Relaxed structures from a DFT study of the etch step (*O)2SiF2 + HCl(g) + NH3(g) → (*O)SiClF2 + *OH + NH3(g) (HCl breaking the Si-O back bond, with NH3 as the proton's relay; once the site has reacted with 1 HF) on α-cristobalite SiO2(101) with 4.9 single silanols per nm²

They can include metastable forms, forms that only their symmetry keeps from distorting, and reference structures, such as a clean host or a free molecule. Many lattices were held, and may come from another functional. Learned potentials proposed many of the starting structures, and made any amorphous part.

A slab (2 F, 16 H, 63 O and 32 Si atoms), relaxed in r2SCAN+rVV10 with the first 40 atoms held:
113
Lattice="12.8567 0 0 -2.0524 12.6918 0 0 0 25" pbc="T T F"
H 7.08 2.814 6
H 3.353 5.987 6
H -0.375 9.16 6
H 8.755 12.333 6
H 1.73 0.184 6.474
H 10.859 3.357 6.474
H 7.132 6.53 6.474
H 3.405 9.703 6.474
O 5.86 1.102 7.332
O 2.133 4.275 7.332
O 11.262 7.448 7.332
O 7.535 10.621 7.332
Si 6.589 2.542 7.355
Si 2.862 5.715 7.355
Si -0.866 8.888 7.355
Si 8.264 12.061 7.355
Si 2.254 0.295 7.843
O 9.267 0.518 7.774
Si 11.383 3.467 7.843
O 5.539 3.691 7.774
Si 7.656 6.64 7.843
O 1.812 6.864 7.774
Si 3.929 9.813 7.843
O 10.941 10.037 7.774
O 0 2.816 7.898
O 9.129 5.989 7.898
O 5.402 9.162 7.898
O 1.675 12.335 7.898
Si 5.232 0.017 8.345
O 2.383 1.84 8.29
Si 1.505 3.19 8.345
O 11.512 5.013 8.29
Si 10.634 6.363 8.345
O 7.785 8.186 8.29
Si 6.907 9.536 8.345
O 4.058 11.358 8.29
O 7.806 2.577 8.414
O 4.078 5.75 8.414
O 0.351 8.923 8.414
O 9.481 12.096 8.414
Si 9.106 1.72 8.851
O 10.408 2.673 8.868
Si 5.379 4.893 8.851
O 6.679 5.85 8.862
Si 1.65 8.065 8.855
O 2.952 9.023 8.864
Si 10.778 11.237 8.851
O -0.772 12.19 8.864
O 1.522 3.854 9.812
O 10.652 7.038 9.809
O 6.956 10.148 9.829
O 5.275 0.618 9.851
O 5.203 4.295 10.34
O 10.56 10.672 10.345
O 8.905 1.125 10.351
O 1.449 7.504 10.356
H 5.374 11.965 10.762
O 0.032 2.23 11.227
Si 0.823 3.644 11.246
O 9.068 5.506 11.216
Si 9.937 6.871 11.241
Si 4.567 0.5 11.3
Si 6.228 10.007 11.267
O 5.417 8.613 11.367
O 5.196 11.256 11.393
O 1.737 11.78 11.38
O 3.527 1.725 11.514
O -0.193 4.861 11.547
O 8.974 8.125 11.552
Si 9.405 1.487 11.862
Si 5.659 4.563 11.874
Si 1.908 7.719 11.897
Si 11.043 10.918 11.872
O 9.57 3.079 12.056
O 3.371 7.095 12.142
O -0.347 10.281 12.083
O 10.841 0.83 12.168
O 7.127 3.946 12.161
O 5.769 6.138 12.181
O -1.683 12.493 12.205
Si 8.669 4.395 12.33
O 2.011 9.285 12.283
Si 12.404 1.179 12.37
O 1.973 3.674 12.384
O 11.091 6.831 12.378
Si 4.912 7.49 12.428
O 7.382 10.072 12.399
Si 1.188 10.665 12.417
O 5.682 0.671 12.451
Si 3.309 2.818 12.703
Si -0.443 5.961 12.715
Si 8.703 9.203 12.739
O 4.588 3.8 12.817
O 0.831 6.95 12.835
O 8.322 0.877 12.883
O 9.983 10.191 12.854
Si 6.888 0.523 13.489
O -0.185 1.842 13.833
O 8.946 4.996 13.815
O 5.065 8.015 13.947
O 1.373 11.329 13.892
O 2.953 2.088 14.114
H 9.868 4.976 14.116
O -0.814 5.211 14.115
O 8.364 8.441 14.133
H 0.729 1.79 14.153
F 4.853 11.799 14.168
H -0.389 4.365 14.302
H 8.765 7.581 14.3
H 5.95 8.244 14.258
H 3.564 1.433 14.466
H 1.458 10.738 14.644
F 6.577 1.542 14.655

A slab (1 Cl, 2 F, 17 H, 63 O and 32 Si atoms), relaxed in r2SCAN+rVV10 with the first 40 atoms held:
115
Lattice="12.8567 0 0 -2.0524 12.6918 0 0 0 25" pbc="T T F"
H 7.08 2.814 6
H 3.353 5.987 6
H -0.375 9.16 6
H 8.755 12.333 6
H 1.73 0.184 6.474
H 10.859 3.357 6.474
H 7.132 6.53 6.474
H 3.405 9.703 6.474
O 5.86 1.102 7.332
O 2.133 4.275 7.332
O 11.262 7.448 7.332
O 7.535 10.621 7.332
Si 6.589 2.542 7.355
Si 2.862 5.715 7.355
Si -0.866 8.888 7.355
Si 8.264 12.061 7.355
Si 2.254 0.295 7.843
O 9.267 0.518 7.774
Si 11.383 3.467 7.843
O 5.539 3.691 7.774
Si 7.656 6.64 7.843
O 1.812 6.864 7.774
Si 3.929 9.813 7.843
O 10.941 10.037 7.774
O 0 2.816 7.898
O 9.129 5.989 7.898
O 5.402 9.162 7.898
O 1.675 12.335 7.898
Si 5.232 0.017 8.345
O 2.383 1.84 8.29
Si 1.505 3.19 8.345
O 11.512 5.013 8.29
Si 10.634 6.363 8.345
O 7.785 8.186 8.29
Si 6.907 9.536 8.345
O 4.058 11.358 8.29
O 7.806 2.577 8.414
O 4.078 5.75 8.414
O 0.351 8.923 8.414
O 9.481 12.096 8.414
Si 9.107 1.72 8.848
O 10.408 2.672 8.868
Si 5.379 4.893 8.852
O 6.678 5.85 8.861
Si 1.65 8.064 8.853
O 2.953 9.021 8.864
Si 10.778 11.237 8.852
O -0.776 12.192 8.862
O 1.535 3.876 9.803
O 10.664 7.052 9.803
O 6.949 10.15 9.833
O 5.253 0.609 9.854
O 5.205 4.297 10.342
O 1.454 7.481 10.346
O 10.549 10.678 10.348
O 8.924 1.124 10.357
H 5.503 12.041 10.889
O 0.093 2.245 11.227
Si 0.864 3.67 11.248
O 9.05 5.564 11.209
Si 9.948 6.907 11.235
O 1.57 11.738 11.208
Si 4.491 0.42 11.275
O 5.38 8.624 11.348
Si 6.217 9.999 11.266
O 5.212 11.278 11.41
O 3.544 1.705 11.546
O 9.002 8.174 11.542
O -0.165 4.875 11.561
Si 9.472 1.546 11.833
Si 5.675 4.561 11.873
Si 1.907 7.734 11.884
Si 11.02 10.924 11.879
O 9.623 3.141 11.98
O 7.154 3.968 12.144
O -0.407 10.226 12.122
O 10.896 0.875 12.151
O 5.765 6.143 12.176
O 3.363 7.108 12.163
O 2.016 9.314 12.2
O -1.649 12.498 12.194
Si 8.69 4.427 12.304
Si 1.129 10.657 12.343
Si 12.464 1.197 12.368
O 2.025 3.707 12.373
O 11.094 6.84 12.376
Si 4.908 7.493 12.424
O 7.348 10.054 12.417
H 4.152 12.357 12.42
O 5.535 0.368 12.516
Si 3.336 2.816 12.712
Si -0.433 5.982 12.718
Si 8.694 9.219 12.746
O 4.623 3.786 12.827
O 0.827 6.986 12.834
O 8.38 0.969 12.879
O 9.931 10.254 12.869
O -0.124 1.851 13.833
O 8.982 4.974 13.806
O 1.295 11.301 13.829
O 5.093 8.041 13.932
H 0.795 1.818 14.145
O 2.951 2.093 14.122
H 9.91 4.971 14.091
O -0.811 5.237 14.119
O 8.364 8.433 14.129
H 5.992 8.207 14.244
H 2.182 11.288 14.201
H -0.364 4.407 14.325
H 8.828 7.612 14.324
Si 7.94 0.884 14.413
H 3.467 1.322 14.378
F 5.179 12.191 14.656
F 6.911 2.013 14.774
Cl 9.528 1.043 15.635

A slab (1 Cl, 2 F, 17 H, 63 O and 32 Si atoms), relaxed in r2SCAN+rVV10 with the first 40 atoms held:
115
Lattice="12.8567 0 0 -2.0524 12.6918 0 0 0 25" pbc="T T F"
H 7.08 2.814 6
H 3.353 5.987 6
H -0.375 9.16 6
H 8.755 12.333 6
H 1.73 0.184 6.474
H 10.859 3.357 6.474
H 7.132 6.53 6.474
H 3.405 9.703 6.474
O 5.86 1.102 7.332
O 2.133 4.275 7.332
O 11.262 7.448 7.332
O 7.535 10.621 7.332
Si 6.589 2.542 7.355
Si 2.862 5.715 7.355
Si -0.866 8.888 7.355
Si 8.264 12.061 7.355
Si 2.254 0.295 7.843
O 9.267 0.518 7.774
Si 11.383 3.467 7.843
O 5.539 3.691 7.774
Si 7.656 6.64 7.843
O 1.812 6.864 7.774
Si 3.929 9.813 7.843
O 10.941 10.037 7.774
O 0 2.816 7.898
O 9.129 5.989 7.898
O 5.402 9.162 7.898
O 1.675 12.335 7.898
Si 5.232 0.017 8.345
O 2.383 1.84 8.29
Si 1.505 3.19 8.345
O 11.512 5.013 8.29
Si 10.634 6.363 8.345
O 7.785 8.186 8.29
Si 6.907 9.536 8.345
O 4.058 11.358 8.29
O 7.806 2.577 8.414
O 4.078 5.75 8.414
O 0.351 8.923 8.414
O 9.481 12.096 8.414
Si 9.105 1.72 8.848
O 10.409 2.671 8.87
Si 5.378 4.892 8.854
O 6.679 5.849 8.862
Si 1.651 8.064 8.853
O 2.954 9.021 8.864
Si 10.779 11.237 8.852
O -0.775 12.192 8.863
O 1.547 3.889 9.797
O 10.65 7.043 9.809
O 6.944 10.153 9.83
O 5.266 0.602 9.855
O 5.206 4.294 10.343
O 1.453 7.487 10.349
O 10.553 10.673 10.346
O 8.906 1.124 10.353
H 5.415 11.983 10.876
O 0.167 2.212 11.206
Si 0.891 3.659 11.246
O 9.097 5.493 11.221
Si 9.952 6.867 11.248
O 1.615 11.716 11.226
Si 4.503 0.419 11.277
O 5.42 8.575 11.339
Si 6.215 9.975 11.262
O 5.173 11.221 11.421
O 3.522 1.687 11.515
O -0.164 4.838 11.572
O 8.982 8.114 11.578
Si 9.503 1.478 11.824
Si 5.681 4.53 11.878
Si 1.919 7.714 11.887
Si 11.042 10.897 11.874
O 10.957 0.837 12.045
O 9.609 3.064 12.062
O 7.16 3.935 12.141
O 3.378 7.083 12.143
O -0.381 10.198 12.098
O 5.773 6.106 12.208
O 2.035 9.289 12.235
O -1.602 12.465 12.209
Si 12.508 1.167 12.334
Si 8.697 4.378 12.329
Si 1.151 10.636 12.349
O 2.05 3.711 12.374
O 11.112 6.821 12.376
Si 4.92 7.463 12.422
O 7.359 10.053 12.402
O 5.532 0.451 12.529
H 4.157 12.447 12.524
Si 3.339 2.783 12.701
Si -0.422 5.956 12.722
O 4.638 3.737 12.827
O 0.846 6.952 12.833
Si 8.694 9.203 12.751
O 8.509 0.777 12.896
O 9.952 10.215 12.854
O -0.144 1.837 13.803
O 8.969 4.965 13.82
O 1.297 11.296 13.833
O 5.087 8.033 13.925
O 2.95 2.033 14.096
H 9.892 4.96 14.117
O -0.798 5.218 14.127
H 0.761 1.798 14.152
H 5.982 8.211 14.24
O 8.343 8.456 14.15
H 3.393 1.195 14.276
H -0.365 4.378 14.322
H 2.14 11.165 14.278
Si 8.496 0.173 14.377
H 8.795 7.632 14.36
F 5.278 11.807 14.466
F 7.788 12.118 14.699
Cl 8.192 1.605 15.748

A slab (1 Cl, 2 F, 17 H, 63 O and 32 Si atoms), relaxed in r2SCAN+rVV10 with the first 40 atoms held:
115
Lattice="12.8567 0 0 -2.0524 12.6918 0 0 0 25" pbc="T T F"
H 7.08 2.814 6
H 3.353 5.987 6
H -0.375 9.16 6
H 8.755 12.333 6
H 1.73 0.184 6.474
H 10.859 3.357 6.474
H 7.132 6.53 6.474
H 3.405 9.703 6.474
O 5.86 1.102 7.332
O 2.133 4.275 7.332
O 11.262 7.448 7.332
O 7.535 10.621 7.332
Si 6.589 2.542 7.355
Si 2.862 5.715 7.355
Si -0.866 8.888 7.355
Si 8.264 12.061 7.355
Si 2.254 0.295 7.843
O 9.267 0.518 7.774
Si 11.383 3.467 7.843
O 5.539 3.691 7.774
Si 7.656 6.64 7.843
O 1.812 6.864 7.774
Si 3.929 9.813 7.843
O 10.941 10.037 7.774
O 0 2.816 7.898
O 9.129 5.989 7.898
O 5.402 9.162 7.898
O 1.675 12.335 7.898
Si 5.232 0.017 8.345
O 2.383 1.84 8.29
Si 1.505 3.19 8.345
O 11.512 5.013 8.29
Si 10.634 6.363 8.345
O 7.785 8.186 8.29
Si 6.907 9.536 8.345
O 4.058 11.358 8.29
O 7.806 2.577 8.414
O 4.078 5.75 8.414
O 0.351 8.923 8.414
O 9.481 12.096 8.414
Si 9.106 1.72 8.848
Si 5.38 4.894 8.848
O 10.408 2.671 8.868
O 6.679 5.852 8.86
Si 1.65 8.063 8.853
O 2.953 9.022 8.862
Si 10.778 11.236 8.853
O -0.778 12.193 8.861
O 1.534 3.86 9.811
O 10.667 7.061 9.799
O 6.963 10.153 9.829
O 5.244 0.614 9.855
O 5.215 4.297 10.336
O 1.464 7.466 10.341
O 10.545 10.673 10.347
O 8.914 1.125 10.359
H 5.569 12.091 10.865
O 0.061 2.254 11.242
O 9.056 5.578 11.204
Si 9.955 6.92 11.233
O 1.517 11.761 11.175
Si 4.476 0.415 11.275
Si 0.86 3.662 11.259
O 5.344 8.676 11.339
Si 6.218 10.026 11.256
O 5.248 11.333 11.376
O 9.005 8.183 11.544
O 3.582 1.725 11.596
O -0.148 4.886 11.57
Si 9.455 1.559 11.837
Si 5.689 4.603 11.857
Si 1.909 7.752 11.876
Si 11.011 10.921 11.88
O 9.623 3.153 11.964
O 5.781 6.19 12.12
O 2.004 9.338 12.147
O -0.424 10.213 12.132
O 10.87 0.871 12.162
O 7.159 3.999 12.152
O 3.366 7.135 12.18
O -1.666 12.498 12.181
Si 8.7 4.444 12.301
Si 1.11 10.674 12.323
H 4.156 12.281 12.341
Si 12.442 1.19 12.372
O 2.015 3.673 12.391
O 11.101 6.849 12.371
Si 4.913 7.526 12.412
O 7.342 10.06 12.412
O 5.516 0.262 12.517
Si 3.367 2.855 12.742
Si -0.422 5.999 12.719
Si 8.685 9.227 12.746
O 4.629 3.86 12.824
O 0.833 7.008 12.834
O 8.348 1.018 12.888
O 9.918 10.264 12.875
O -0.154 1.827 13.845
O 9 4.982 13.803
O 1.291 11.313 13.801
O 5.141 8.05 13.923
H 2.13 11.764 13.952
H 9.927 4.974 14.09
O -0.804 5.262 14.123
O 8.339 8.441 14.127
H 0.733 1.718 14.215
O 3.06 2.193 14.196
H 6.051 8.194 14.213
H 8.82 7.634 14.339
Si 7.876 0.974 14.414
H -0.329 4.457 14.358
H 3.806 1.862 14.704
F 6.65 1.928 14.663
Cl 5.33 11.796 14.968
F 9.041 1.491 15.336

A slab (1 Cl, 2 F, 17 H, 63 O and 32 Si atoms), relaxed in r2SCAN+rVV10 with the first 40 atoms held:
115
Lattice="12.8567 0 0 -2.0524 12.6918 0 0 0 25" pbc="T T F"
H 7.08 2.814 6
H 3.353 5.987 6
H -0.375 9.16 6
H 8.755 12.333 6
H 1.73 0.184 6.474
H 10.859 3.357 6.474
H 7.132 6.53 6.474
H 3.405 9.703 6.474
O 5.86 1.102 7.332
O 2.133 4.275 7.332
O 11.262 7.448 7.332
O 7.535 10.621 7.332
Si 6.589 2.542 7.355
Si 2.862 5.715 7.355
Si -0.866 8.888 7.355
Si 8.264 12.061 7.355
Si 2.254 0.295 7.843
O 9.267 0.518 7.774
Si 11.383 3.467 7.843
O 5.539 3.691 7.774
Si 7.656 6.64 7.843
O 1.812 6.864 7.774
Si 3.929 9.813 7.843
O 10.941 10.037 7.774
O 0 2.816 7.898
O 9.129 5.989 7.898
O 5.402 9.162 7.898
O 1.675 12.335 7.898
Si 5.232 0.017 8.345
O 2.383 1.84 8.29
Si 1.505 3.19 8.345
O 11.512 5.013 8.29
Si 10.634 6.363 8.345
O 7.785 8.186 8.29
Si 6.907 9.536 8.345
O 4.058 11.358 8.29
O 7.806 2.577 8.414
O 4.078 5.75 8.414
O 0.351 8.923 8.414
O 9.481 12.096 8.414
Si 9.106 1.719 8.85
O 10.408 2.671 8.869
Si 5.379 4.892 8.852
O 6.679 5.85 8.861
Si 1.651 8.065 8.854
O 2.953 9.022 8.864
Si 10.777 11.237 8.85
O -0.774 12.19 8.864
O 1.543 3.877 9.803
O 10.665 7.051 9.803
O 6.946 10.155 9.829
O 5.256 0.603 9.852
O 5.209 4.297 10.342
O 10.531 10.675 10.342
O 8.92 1.126 10.36
O 1.459 7.496 10.355
H 5.47 12.043 10.907
O 0.133 2.219 11.218
O 9.071 5.536 11.202
Si 9.954 6.889 11.236
Si 4.514 0.447 11.288
Si 0.879 3.655 11.25
Si 6.219 10.006 11.265
O 1.6 11.759 11.271
O 5.394 8.623 11.355
O 5.198 11.267 11.419
O 3.552 1.729 11.519
O -0.166 4.847 11.565
O 8.997 8.145 11.553
Si 9.49 1.524 11.835
Si 5.682 4.56 11.872
Si 1.911 7.727 11.896
Si 11.03 10.899 11.865
O 9.629 3.118 12.007
O 10.926 0.857 12.112
O 7.16 3.961 12.142
O -0.393 10.19 12.059
O 5.776 6.142 12.173
O 3.373 7.11 12.169
O -1.628 12.468 12.199
Si 8.697 4.411 12.307
O 2.006 9.3 12.261
Si 12.49 1.173 12.354
O 2.031 3.703 12.385
O 11.104 6.825 12.373
Si 4.92 7.491 12.426
O 7.369 10.065 12.4
Si 1.129 10.653 12.356
O 5.57 0.469 12.513
H 4.137 12.411 12.506
Si 3.349 2.815 12.71
Si -0.429 5.959 12.717
Si 8.697 9.21 12.742
O 4.628 3.795 12.83
O 0.837 6.958 12.837
O 8.439 0.92 12.907
O 9.955 10.221 12.867
O -0.117 1.83 13.821
O 8.983 4.98 13.803
O 1.294 11.351 13.818
O 5.114 8.032 13.938
H 0.797 1.792 14.145
O 2.986 2.061 14.109
H 9.909 4.973 14.092
O -0.809 5.22 14.121
O 8.347 8.438 14.13
H 6.019 8.194 14.236
H 3.526 1.296 14.341
H -0.376 4.381 14.321
H 8.779 7.596 14.312
Si 8.13 0.799 14.471
H 1.366 10.774 14.582
F 7.082 1.878 14.917
Cl 5.38 11.659 14.919
F 9.446 1.066 15.292

A slab (1 Cl, 2 F, 17 H, 63 O and 32 Si atoms), relaxed in r2SCAN+rVV10 with the first 40 atoms held:
115
Lattice="12.8567 0 0 -2.0524 12.6918 0 0 0 25" pbc="T T F"
H 7.08 2.814 6
H 3.353 5.987 6
H -0.375 9.16 6
H 8.755 12.333 6
H 1.73 0.184 6.474
H 10.859 3.357 6.474
H 7.132 6.53 6.474
H 3.405 9.703 6.474
O 5.86 1.102 7.332
O 2.133 4.275 7.332
O 11.262 7.448 7.332
O 7.535 10.621 7.332
Si 6.589 2.542 7.355
Si 2.862 5.715 7.355
Si -0.866 8.888 7.355
Si 8.264 12.061 7.355
Si 2.254 0.294 7.843
O 9.266 0.518 7.774
Si 11.383 3.467 7.843
O 5.539 3.691 7.774
Si 7.656 6.64 7.843
O 1.812 6.864 7.774
Si 3.929 9.813 7.843
O 10.942 10.037 7.774
O 0 2.816 7.898
O 9.129 5.989 7.898
O 5.402 9.162 7.898
O 1.675 12.335 7.898
Si 5.232 0.017 8.345
O 2.383 1.84 8.29
Si 1.505 3.19 8.345
O 11.512 5.013 8.29
Si 10.634 6.363 8.345
O 7.785 8.186 8.29
Si 6.907 9.536 8.345
O 4.058 11.358 8.29
O 7.806 2.577 8.414
O 4.078 5.75 8.414
O 0.351 8.923 8.414
O 9.48 12.096 8.414
Si 10.776 11.237 8.85
Si 9.106 1.719 8.851
O 10.409 2.671 8.87
Si 5.379 4.892 8.853
O 6.679 5.85 8.862
Si 1.651 8.066 8.854
O 2.954 9.022 8.866
O -0.775 12.19 8.865
O 1.547 3.877 9.804
O 10.665 7.052 9.803
O 6.942 10.155 9.831
O 5.259 0.602 9.853
O 5.208 4.295 10.342
O 10.529 10.671 10.339
O 8.923 1.129 10.361
O 1.456 7.496 10.353
H 5.445 12.034 10.957
O 0.151 2.212 11.222
O 9.09 5.513 11.198
Si 9.957 6.878 11.236
Si 4.508 0.439 11.281
Si 0.89 3.652 11.254
Si 6.219 9.994 11.268
O 1.597 11.749 11.259
O 5.409 8.602 11.351
O 5.179 11.237 11.439
O 3.546 1.722 11.508
O -0.158 4.842 11.572
O 8.99 8.127 11.559
Si 9.5 1.508 11.837
Si 5.685 4.55 11.872
Si 1.915 7.723 11.892
Si 11.032 10.889 11.862
O 9.626 3.099 12.04
O -0.39 10.177 12.049
O 10.94 0.848 12.098
O 7.165 3.955 12.137
O 5.775 6.128 12.186
O 3.375 7.099 12.155
O -1.616 12.456 12.197
Si 8.701 4.402 12.312
O 2.014 9.295 12.259
Si 1.129 10.644 12.347
Si 12.502 1.162 12.352
O 2.043 3.702 12.389
O 11.11 6.822 12.371
Si 4.92 7.48 12.425
O 7.371 10.059 12.402
O 5.552 0.462 12.518
H 4.078 12.374 12.563
Si 3.353 2.801 12.707
Si -0.423 5.959 12.719
Si 8.697 9.199 12.743
O 4.639 3.773 12.831
O 0.842 6.958 12.838
O 8.464 0.866 12.899
O 9.958 10.208 12.862
O -0.114 1.813 13.823
O 8.98 4.996 13.8
O 1.291 11.346 13.808
O 5.095 8.024 13.937
H 0.799 1.776 14.15
O 2.994 2.036 14.101
H 9.905 4.988 14.094
O -0.805 5.226 14.126
O 8.35 8.433 14.135
H 5.991 8.218 14.241
H 3.506 1.242 14.302
H -0.357 4.4 14.342
H 8.761 7.578 14.306
Si 8.105 0.606 14.432
F 5.221 11.965 14.53
H 1.438 10.771 14.563
Cl 7.055 2.115 15.236
F 9.418 0.398 15.273

A slab (1 Cl, 2 F, 17 H, 63 O and 32 Si atoms), relaxed in r2SCAN+rVV10 with the first 40 atoms held:
115
Lattice="12.8567 0 0 -2.0524 12.6918 0 0 0 25" pbc="T T F"
H 7.08 2.814 6
H 3.353 5.987 6
H -0.375 9.16 6
H 8.755 12.333 6
H 1.73 0.184 6.474
H 10.859 3.357 6.474
H 7.132 6.53 6.474
H 3.405 9.703 6.474
O 5.86 1.102 7.332
O 2.133 4.275 7.332
O 11.262 7.448 7.332
O 7.535 10.621 7.332
Si 6.589 2.542 7.355
Si 2.862 5.715 7.355
Si -0.866 8.888 7.355
Si 8.264 12.061 7.355
Si 2.254 0.295 7.843
O 9.267 0.518 7.774
Si 11.383 3.467 7.843
O 5.539 3.691 7.774
Si 7.656 6.64 7.843
O 1.812 6.864 7.774
Si 3.929 9.813 7.843
O 10.941 10.037 7.774
O 0 2.816 7.898
O 9.129 5.989 7.898
O 5.402 9.162 7.898
O 1.675 12.335 7.898
Si 5.232 0.017 8.345
O 2.383 1.84 8.29
Si 1.505 3.19 8.345
O 11.512 5.013 8.29
Si 10.634 6.363 8.345
O 7.785 8.186 8.29
Si 6.907 9.536 8.345
O 4.058 11.358 8.29
O 7.806 2.577 8.414
O 4.078 5.75 8.414
O 0.351 8.923 8.414
O 9.481 12.096 8.414
Si 9.11 1.725 8.84
Si 10.778 11.238 8.848
O 10.411 2.679 8.867
Si 5.377 4.891 8.855
O 6.682 5.843 8.866
Si 1.651 8.063 8.852
O 2.952 9.021 8.866
O -0.772 12.191 8.866
O 1.522 3.905 9.782
O 10.651 7.006 9.824
O 6.948 10.142 9.832
O 5.234 0.598 9.877
O 8.941 1.148 10.338
O 5.186 4.292 10.347
O 1.45 7.471 10.342
O 10.553 10.662 10.337
O 0.245 2.145 11.203
Si 0.877 3.636 11.224
O 9.202 5.338 11.236
Si 4.534 0.424 11.325
Si 9.974 6.764 11.264
O 5.527 8.428 11.257
Si 6.221 9.892 11.257
O 1.711 11.698 11.364
O 5.074 10.992 11.514
O 3.494 1.642 11.594
O -0.229 4.757 11.575
O 8.958 7.974 11.6
Si 9.532 1.349 11.825
H 5.399 11.874 11.758
Si 5.691 4.476 11.878
Si 1.938 7.642 11.877
Si 11.073 10.834 11.858
O 11.019 0.774 12.034
O -0.339 10.136 12.029
O 7.167 3.862 12.088
O 3.411 7.027 12.09
O 9.562 2.905 12.241
O -1.566 12.392 12.242
Si 12.565 1.111 12.335
O 2.066 3.776 12.306
O 5.793 6.029 12.279
O 2.039 9.201 12.29
Si 8.702 4.271 12.359
O 11.136 6.782 12.394
Si 4.953 7.408 12.384
O 7.398 9.99 12.381
Si 1.181 10.561 12.389
O 5.637 0.53 12.534
O 8.56 0.407 12.742
Si 3.294 2.812 12.712
Si -0.417 5.886 12.73
Si 8.714 9.112 12.733
O 4.664 3.66 12.837
O 0.884 6.843 12.815
O 9.993 10.108 12.824
H 6.96 12.507 13.354
O -0.1 1.797 13.797
O 8.906 4.941 13.829
O 5.093 8.045 13.866
O 1.33 11.224 13.866
Si 6.081 0.529 14.068
H 0.823 1.84 14.109
O 2.772 2.199 14.127
O -0.774 5.162 14.146
H 9.811 4.913 14.173
H 5.989 8.201 14.19
O 8.375 8.404 14.159
H -0.368 4.305 14.323
H 8.724 7.518 14.312
F 6.97 1.773 14.423
H 3.346 1.585 14.604
H 1.439 10.637 14.618
Cl 4.836 11.502 14.736
F 4.812 0.738 15.012
